Relaxed crystal structures

Sc13S16 (R-3m), relaxed in r2SCAN:
{"group": "R-3m", "cell": {"a": 7.371, "c": 36.641}, "sites": [["Sc", "3a", 0, 0, 0], ["Sc", "9e", 0.5, 0, 0], ["Sc", "6c", 0, 0, 0.0886], ["Sc", "18h", 0.5025, 0.4975, 0.0874], ["Sc", "3b", 0, 0, 0.5], ["S", "6c", 0, 0, 0.3755], ["S", "18h", 0.8348, 0.1652, 0.0424], ["S", "6c", 0, 0, 0.2108], ["S", "18h", 0.1697, 0.8303, 0.1248]]}

Sc3Si2S (Pmma), relaxed in r2SCAN:
{"group": "Pmma", "cell": {"a": 3.643, "b": 3.825, "c": 16.787}, "sites": [["Sc", "2e", 0.25, 0, 0.1268], ["S", "2f", 0.75, 0.5, 0.0997], ["Sc", "2f", 0.75, 0.5, 0.255], ["Si", "2e", 0.25, 0, 0.2882], ["Si", "2e", 0.75, 0, 0.3859], ["Sc", "2f", 0.25, 0.5, 0.4174]]}

Sc3Si2S (Pmmn), relaxed in r2SCAN:
{"group": "Pmmn", "origin": 2, "cell": {"a": 3.682, "b": 3.887, "c": 15.058}, "sites": [["Sc", "2a", 0.25, 0.25, 0.0941], ["S", "2a", 0.25, 0.25, 0.921], ["Sc", "2a", 0.25, 0.25, 0.7532], ["Si", "2a", 0.25, 0.25, 0.2802], ["Si", "2b", 0.25, 0.75, 0.6113], ["Sc", "2b", 0.25, 0.75, 0.4275]]}

Sc2Si3S (Cmcm), relaxed in r2SCAN:
{"group": "Cmcm", "cell": {"a": 3.592, "b": 31.841, "c": 3.613}, "sites": [["Si", "4c", 0, 0.0226, 0.25], ["Sc", "4c", 0, 0.4484, 0.25], ["Si", "4c", 0, 0.879, 0.25], ["Si", "4c", 0, 0.6208, 0.25], ["Sc", "4c", 0, 0.1961, 0.25], ["S", "4c", 0, 0.2826, 0.25]]}

Sc7Si6S (Pmmn), relaxed in r2SCAN:
{"group": "Pmmn", "origin": 2, "cell": {"a": 3.668, "b": 3.954, "c": 34.815}, "sites": [["Sc", "2a", 0.25, 0.25, 0.0397], ["S", "2a", 0.25, 0.25, 0.9656], ["Sc", "2a", 0.25, 0.25, 0.8935], ["Si", "2a", 0.25, 0.25, 0.1205], ["Si", "2b", 0.25, 0.75, 0.8325], ["Sc", "2b", 0.25, 0.75, 0.184], ["Sc", "2b", 0.25, 0.75, 0.753], ["Si", "2b", 0.25, 0.75, 0.2636], ["Si", "2a", 0.25, 0.25, 0.6905], ["Sc", "2a", 0.25, 0.25, 0.3262], ["Sc", "2a", 0.25, 0.25, 0.6109], ["Si", "2a", 0.25, 0.25, 0.406], ["Si", "2b", 0.25, 0.75, 0.5482], ["Sc", "2b", 0.25, 0.75, 0.4686]]}

Sc8Si4S5 (C2/m), relaxed in r2SCAN:
{"group": "C2/m", "cell": {"a": 7.329, "b": 7.62, "c": 12.951, "beta": 98.11}, "sites": [["S", "2a", 0, 0, 0], ["Sc", "4i", 0.0456, 0, 0.1844], ["Sc", "4i", 0.5546, 0, 0.2241], ["S", "8j", 0.2982, 0.2504, 0.1963], ["Sc", "8j", 0.3485, 0.2499, 0.395], ["Si", "4i", 0.1095, 0, 0.436], ["Si", "4i", 0.6073, 0, 0.4329]]}

Sc37Si30S7 (Cmm2), relaxed in r2SCAN:
{"group": "Cmm2", "cell": {"a": 3.659, "b": 64.7, "c": 11.793}, "sites": [["S", "2a", 0, 0, 0.005], ["Sc", "2b", 0, 0.5, 0.1501], ["Sc", "4e", 0, 0.0399, -0.0069], ["Sc", "4e", 0, 0.0409, 0.3431], ["Sc", "4e", 0, 0.0429, 0.6668], ["S", "4e", 0, 0.4621, 0.1717], ["S", "4e", 0, 0.4646, 0.5044], ["S", "4e", 0, 0.4636, 0.8269], ["Sc", "4e", 0, 0.4238, 0.1669], ["Sc", "4e", 0, 0.4241, 0.5009], ["Sc", "4e", 0, 0.424, 0.8318], ["Si", "4e", 0, 0.0836, -0.001], ["Si", "4e", 0, 0.0836, 0.3342], ["Si", "4e", 0, 0.0843, 0.6662], ["Si", "4e", 0, 0.3911, -0.0007], ["Si", "4e", 0, 0.3911, 0.3335], ["Si", "4e", 0, 0.3906, 0.6661], ["Sc", "4e", 0, 0.118, 0.1664], ["Sc", "4e", 0, 0.1181, 0.4994], ["Sc", "4e", 0, 0.1182, 0.833], ["Sc", "4e", 0, 0.3482, -0.0003], ["Sc", "4e", 0, 0.3482, 0.3329], ["Sc", "4e", 0, 0.348, 0.6663], ["Si", "4e", 0, 0.1609, 0.1664], ["Si", "4e", 0, 0.161, 0.4995], ["Si", "4e", 0, 0.161, 0.833], ["Si", "4e", 0, 0.3144, 0.1663], ["Si", "4e", 0, 0.3143, 0.4995], ["Si", "4e", 0, 0.3143, 0.8331], ["Sc", "4e", 0, 0.1947, -0.0002], ["Sc", "4e", 0, 0.1947, 0.3328], ["Sc", "4e", 0, 0.1948, 0.6663], ["Sc", "4e", 0, 0.2715, 0.1663], ["Sc", "4e", 0, 0.2714, 0.4996], ["Sc", "4e", 0, 0.2714, 0.833], ["Si", "4e", 0, 0.2377, -0.0003], ["Si", "4e", 0, 0.2377, 0.3329], ["Si", "4e", 0, 0.2377, 0.6663]]}

Sc37Si30S7 (C2/m), relaxed in r2SCAN:
{"group": "C2/m", "cell": {"a": 10.982, "b": 64.926, "c": 5.358, "beta": 132.9}, "sites": [["S", "2a", 0, 0, 0], ["Sc", "2c", 0, 0, 0.5], ["Sc", "4g", 0, 0.0397, 0], ["Sc", "8j", 0.341, 0.0429, 0.0136], ["S", "4h", 0, 0.0382, 0.5], ["S", "8j", 0.3384, 0.0368, 0.5104], ["Sc", "4h", 0, 0.0768, 0.5], ["Sc", "8j", 0.3338, 0.0765, 0.5018], ["Si", "4g", 0, 0.084, 0], ["Si", "8j", 0.3334, 0.0845, 0.0011], ["Si", "4g", 0, 0.3905, 0], ["Si", "8j", 0.3338, 0.3905, 0], ["Sc", "4h", 0, 0.3814, 0.5], ["Sc", "8j", 0.3331, 0.3815, 0.4999], ["Sc", "4g", 0, 0.3477, 0], ["Sc", "8j", 0.3331, 0.3478, 0.0004], ["Si", "4h", 0, 0.3387, 0.5], ["Si", "8j", 0.3334, 0.3387, 0.5003], ["Si", "4h", 0, 0.1858, 0.5], ["Si", "8j", 0.3334, 0.1858, 0.4999], ["Sc", "4g", 0, 0.1949, 0], ["Sc", "8j", 0.3334, 0.195, -0.0002], ["Sc", "4h", 0, 0.2286, 0.5], ["Sc", "8j", 0.3333, 0.2286, 0.5], ["Si", "4g", 0, 0.2377, 0], ["Si", "8j", 0.3333, 0.2377, 0]]}

Sc37Si30S7 (Amm2), relaxed in r2SCAN:
{"group": "Amm2", "cell": {"a": 3.921, "b": 64.829, "c": 10.997}, "sites": [["S", "2a", 0, 0, 0.005], ["Sc", "2b", 0.5, 0, 0.1461], ["Sc", "4d", 0, 0.0403, -0.0009], ["Sc", "4d", 0, 0.042, 0.3455], ["Sc", "4d", 0, 0.0431, 0.6712], ["S", "4e", 0.5, 0.0378, 0.1754], ["S", "4e", 0.5, 0.0359, 0.5072], ["S", "4e", 0.5, 0.0369, 0.8324], ["Sc", "4e", 0.5, 0.0765, 0.1719], ["Sc", "4e", 0.5, 0.0761, 0.5046], ["Sc", "4e", 0.5, 0.0763, 0.8379], ["Si", "4d", 0, 0.0839, 0.0043], ["Si", "4d", 0, 0.0841, 0.3383], ["Si", "4d", 0, 0.0845, 0.6713], ["Si", "4d", 0, 0.1091, 0.171], ["Si", "4d", 0, 0.1094, 0.5043], ["Si", "4d", 0, 0.1093, 0.8384], ["Sc", "4e", 0.5, 0.1183, 0.0046], ["Sc", "4e", 0.5, 0.1183, 0.3377], ["Sc", "4e", 0.5, 0.1184, 0.6714], ["Sc", "4d", 0, 0.152, 0.171], ["Sc", "4d", 0, 0.1521, 0.5045], ["Sc", "4d", 0, 0.1521, 0.8376], ["Si", "4e", 0.5, 0.1612, 0.0044], ["Si", "4e", 0.5, 0.1612, 0.3377], ["Si", "4e", 0.5, 0.1612, 0.671], ["Si", "4e", 0.5, 0.1857, 0.171], ["Si", "4e", 0.5, 0.1858, 0.5044], ["Si", "4e", 0.5, 0.1858, 0.8377], ["Sc", "4d", 0, 0.1949, 0.0044], ["Sc", "4d", 0, 0.1949, 0.3377], ["Sc", "4d", 0, 0.1949, 0.6711], ["Sc", "4e", 0.5, 0.2285, 0.1711], ["Sc", "4e", 0.5, 0.2286, 0.5044], ["Sc", "4e", 0.5, 0.2285, 0.8377], ["Si", "4d", 0, 0.2377, 0.0044], ["Si", "4d", 0, 0.2377, 0.3377], ["Si", "4d", 0, 0.2377, 0.6711]]}

Sc37Si30S7 (Cmmm), relaxed in r2SCAN:
{"group": "Cmmm", "cell": {"a": 3.666, "b": 184.604, "c": 3.947}, "sites": [["Sc", "2a", 0, 0, 0], ["S", "2c", 0.5, 0, 0.5], ["Sc", "4j", 0, 0.4867, 0.5], ["Si", "4i", 0, 0.0158, 0], ["Si", "4i", 0, 0.4753, 0], ["Sc", "4j", 0, 0.0279, 0.5], ["Sc", "4i", 0, 0.4603, 0], ["Si", "4j", 0, 0.0429, 0.5], ["Si", "4j", 0, 0.4482, 0.5], ["Sc", "4i", 0, 0.0543, 0], ["Sc", "4j", 0, 0.4324, 0.5], ["S", "4i", 0, 0.0676, 0], ["Sc", "4i", 0, 0.0809, 0], ["Si", "4j", 0, 0.4166, 0.5], ["Si", "4j", 0, 0.0923, 0.5], ["Sc", "4i", 0, 0.4045, 0], ["Sc", "4j", 0, 0.1073, 0.5], ["Si", "4i", 0, 0.3895, 0], ["Si", "4i", 0, 0.1194, 0], ["Sc", "4j", 0, 0.3782, 0.5], ["Sc", "4i", 0, 0.1352, 0], ["S", "4j", 0, 0.3648, 0.5], ["Sc", "4j", 0, 0.3515, 0.5], ["Si", "4i", 0, 0.151, 0], ["Si", "4i", 0, 0.3401, 0], ["Sc", "4j", 0, 0.1631, 0.5], ["Sc", "4i", 0, 0.3251, 0], ["Si", "4j", 0, 0.1781, 0.5], ["Si", "4j", 0, 0.313, 0.5], ["Sc", "4i", 0, 0.1894, 0], ["Sc", "4j", 0, 0.2972, 0.5], ["S", "4i", 0, 0.2028, 0], ["Sc", "4i", 0, 0.2161, 0], ["Si", "4j", 0, 0.2814, 0.5], ["Si", "4j", 0, 0.2275, 0.5], ["Sc", "4i", 0, 0.2693, 0], ["Sc", "4j", 0, 0.2425, 0.5], ["Si", "4i", 0, 0.2543, 0]]}

Sc37Si30S7 (Immm), relaxed in r2SCAN:
{"group": "Immm", "cell": {"a": 3.671, "b": 3.947, "c": 185.566}, "sites": [["Sc", "2a", 0, 0, 0], ["S", "2c", 0.5, 0.5, 0], ["Sc", "4i", 0, 0, 0.4867], ["Si", "4i", 0, 0, 0.0157], ["Si", "4j", 0.5, 0, 0.0246], ["Sc", "4j", 0.5, 0, 0.4723], ["Sc", "4j", 0.5, 0, 0.0395], ["Si", "4j", 0.5, 0, 0.4574], ["Si", "4i", 0, 0, 0.4485], ["Sc", "4i", 0, 0, 0.0539], ["Sc", "4i", 0, 0, 0.4328], ["S", "4i", 0, 0, 0.0672], ["Sc", "4i", 0, 0, 0.0805], ["Si", "4i", 0, 0, 0.417], ["Si", "4j", 0.5, 0, 0.4082], ["Sc", "4j", 0.5, 0, 0.0949], ["Sc", "4j", 0.5, 0, 0.3933], ["Si", "4j", 0.5, 0, 0.1098], ["Si", "4i", 0, 0, 0.1187], ["Sc", "4i", 0, 0, 0.3788], ["Sc", "4i", 0, 0, 0.1345], ["S", "4i", 0, 0, 0.3654], ["Si", "4i", 0, 0, 0.1487], ["Sc", "4i", 0, 0, 0.3513], ["S", "4i", 0, 0, 0.3372], ["Sc", "4i", 0, 0, 0.163], ["Sc", "4i", 0, 0, 0.3238], ["Si", "4i", 0, 0, 0.1788], ["Si", "4j", 0.5, 0, 0.1876], ["Sc", "4j", 0.5, 0, 0.3093], ["Sc", "4j", 0.5, 0, 0.2025], ["Si", "4j", 0.5, 0, 0.2944], ["Si", "4i", 0, 0, 0.2858], ["Sc", "4i", 0, 0, 0.2174], ["Sc", "4i", 0, 0, 0.2708], ["Si", "4i", 0, 0, 0.2323], ["Si", "4j", 0.5, 0, 0.2409], ["Sc", "4j", 0.5, 0, 0.2559]]}
